Relaxed structures from a DFT study of interstitial As in InGaAs2 (P-4m2); In and Ga in alternate (001) planes (the real alloy is mostly random)

They can include metastable forms, forms that only their symmetry keeps from distorting, and reference structures, such as a clean host or a free molecule. Many lattices were held, and may come from another functional. Learned potentials proposed many of the starting structures, and made any amorphous part.

A supercell with the defect (109 As, 54 Ga and 54 In atoms, charge +1), relaxed in r2SCAN:
217
Lattice="12.459 -12.459 0 12.459 12.459 0 0 0 17.7673" pbc="T T T"
In 12.458 -8.285 0
In 12.387 -4.097 0.105
In 8.338 -0.034 0.055
As 7.901 -2.247 1.492
As 12.97 -1.872 1.466
As 12.467 -10.375 1.599
As 8.271 -6.287 1.59
As 12.435 -6.229 1.647
As 16.613 -6.224 1.605
As 4.049 -2.081 1.589
As 16.802 -2.069 1.576
As 20.825 -2.091 1.588
As 20.773 2.041 1.597
As 4.158 2.079 1.607
As 8.331 2.069 1.63
As 16.638 2.088 1.596
As 12.502 2.15 1.598
As 8.303 6.22 1.601
As 16.593 6.223 1.596
As 12.456 6.267 1.601
As 12.442 10.399 1.59
As 9.963 -3.29 2.282
Ga 11.152 -1.394 2.937
Ga 22.85 1.981 2.946
Ga 10.429 2.257 2.937
Ga 18.662 6.182 2.947
Ga 10.342 -6.467 2.973
Ga 14.541 -6.234 2.957
Ga 6.016 -2.123 3.033
Ga 18.805 -2.089 2.969
Ga 14.842 -2.013 3.002
Ga 2.078 2.074 2.959
Ga 6.23 2.074 2.96
Ga 14.579 2.109 2.96
Ga 18.708 2.055 2.96
Ga 6.232 6.226 2.959
Ga 14.524 6.242 2.96
Ga 10.379 6.285 2.95
Ga 10.402 10.367 2.958
Ga 14.475 10.384 2.964
As 10.374 -8.469 4.348
As 14.54 -8.304 4.313
As 6.144 -4.209 4.33
As 18.694 -4.162 4.321
As 14.557 -4.122 4.282
As 2.08 0.003 4.317
As 6.212 -0.016 4.308
As 14.62 0.049 4.34
As 18.728 -0.011 4.321
As 22.859 -0.048 4.325
As 6.229 4.147 4.313
As 18.682 4.128 4.321
As 14.546 4.172 4.321
As 10.39 4.253 4.335
As 10.372 8.321 4.326
As 14.502 8.311 4.32
As 10.214 -4.463 4.413
As 10.489 0.299 4.437
In 12.47 -8.313 5.923
In 16.613 -4.152 5.928
In 12.453 -4.098 5.853
In 0.013 0.01 5.932
In 4.145 0.01 5.94
In 8.287 -0.031 5.9
In 20.79 -0.006 5.937
In 20.748 4.121 5.935
In 4.154 4.154 5.922
In 8.298 4.159 5.925
In 12.475 4.186 5.93
In 16.615 4.155 5.939
In 8.299 8.298 5.937
In 12.439 8.316 5.937
In 8.144 -4.186 6.007
In 16.68 0.023 5.96
In 12.597 0.082 6.011
In 16.547 8.29 5.957
As 12.467 -10.375 7.539
As 12.443 -6.19 7.476
As 16.612 -6.228 7.528
As 4.145 -2.072 7.535
As 8.306 -2.075 7.534
As 12.455 -2.061 7.51
As 16.621 -2.076 7.533
As 20.767 -2.083 7.538
As 4.155 2.086 7.536
As 8.315 2.06 7.506
As 8.302 6.224 7.54
As 12.454 6.247 7.547
As 12.458 10.394 7.537
As 8.284 -6.273 7.56
As 12.488 2.144 7.583
As 16.631 2.093 7.561
As 20.772 2.062 7.551
As 16.598 6.219 7.558
Ga 10.393 -10.383 8.891
Ga 14.537 -10.377 8.891
Ga 10.388 -6.223 8.871
Ga 14.523 -6.221 8.859
Ga 2.07 -2.072 8.891
Ga 6.218 -2.069 8.889
Ga 10.389 -2.078 8.884
Ga 14.541 -2.086 8.876
Ga 18.695 -2.087 8.891
Ga 6.238 2.073 8.875
Ga 10.378 2.072 8.886
Ga 14.56 2.09 8.918
Ga 18.704 2.068 8.906
Ga 6.226 6.222 8.889
Ga 10.376 6.224 8.893
Ga 14.524 6.229 8.902
Ga 18.674 6.211 8.908
Ga 10.384 10.38 8.889
As 10.401 -8.295 10.228
As 14.533 -8.291 10.229
As 6.235 -4.151 10.233
As 10.385 -4.152 10.231
As 14.529 -4.157 10.23
As 18.688 -4.163 10.24
As 2.073 0.008 10.238
As 6.231 0.005 10.238
As 10.383 -0.004 10.234
As 14.53 -0.009 10.234
As 18.689 -0.014 10.245
As 22.844 -0.001 10.239
As 6.228 4.144 10.238
As 10.37 4.145 10.24
As 10.381 8.303 10.239
As 14.533 8.313 10.242
As 18.704 4.145 10.252
As 14.524 4.157 10.255
In 12.458 -12.452 11.846
In 8.332 -8.294 11.841
In 12.467 -8.293 11.847
In 16.607 -8.3 11.845
In 12.459 -4.151 11.845
In 16.609 -4.164 11.837
In 4.156 -4.138 11.836
In 8.309 -4.148 11.842
In 4.147 0.019 11.838
In 8.307 0.001 11.844
In 12.458 -0.003 11.846
In 16.607 -0.02 11.841
In 20.77 0 11.844
In 16.614 4.149 11.817
In 8.306 8.304 11.844
In 12.455 8.309 11.844
In 8.298 4.148 11.852
In 12.441 4.144 11.852
As 12.468 -10.373 13.447
As 4.148 -2.058 13.437
As 16.607 -2.093 13.449
As 20.766 -2.078 13.447
As 16.64 2.081 13.414
As 20.784 2.083 13.439
As 8.299 6.227 13.449
As 12.446 6.229 13.444
As 16.581 6.22 13.407
As 12.457 10.387 13.447
As 8.312 -6.222 13.451
As 12.46 -6.221 13.46
As 16.602 -6.228 13.459
As 8.309 -2.073 13.454
As 12.457 -2.077 13.457
As 4.162 2.083 13.459
As 8.309 2.07 13.46
As 12.455 2.069 13.458
Ga 14.572 2.105 14.749
Ga 18.65 6.179 14.733
Ga 10.394 -10.382 14.798
Ga 10.389 -6.225 14.815
Ga 14.53 -6.212 14.825
Ga 2.074 -2.072 14.794
Ga 6.22 -2.073 14.784
Ga 10.382 -2.092 14.808
Ga 14.535 -2.1 14.807
Ga 18.688 -2.092 14.793
Ga 2.081 2.084 14.803
Ga 6.238 2.06 14.82
Ga 10.378 2.067 14.819
Ga 18.703 2.062 14.779
Ga 6.226 6.219 14.8
Ga 10.374 6.225 14.797
Ga 14.527 6.233 14.783
Ga 10.382 10.379 14.797
As 6.104 -4.203 16.042
As 18.677 -4.165 16.15
As 2.087 0.004 16.148
As 14.628 0.035 16.076
As 18.711 -0.009 16.133
As 22.857 0 16.146
As 18.682 4.134 16.129
As 14.544 4.161 16.131
As 10.368 8.301 16.148
As 14.511 8.308 16.138
As 10.383 -8.307 16.159
As 14.534 -8.299 16.162
As 10.357 -4.146 16.185
As 14.477 -4.146 16.206
As 6.259 -0.024 16.189
As 10.397 -0.023 16.186
As 6.229 4.143 16.161
As 10.382 4.151 16.159
In 8.15 -4.309 17.608
In 12.569 0.179 17.639
In 20.78 -0.019 17.744
In 20.749 4.104 17.744
In 12.474 4.214 17.741
In 16.614 4.155 17.742
In 12.443 8.327 17.748
In 12.472 -12.442 17.752
In 16.611 -8.303 17.765
In 16.599 -4.158 17.751
In 4.153 0.008 17.762
In 16.652 0.017 17.754
In 8.305 4.138 17.764
In 8.293 8.289 17.753
In 16.571 8.294 17.754
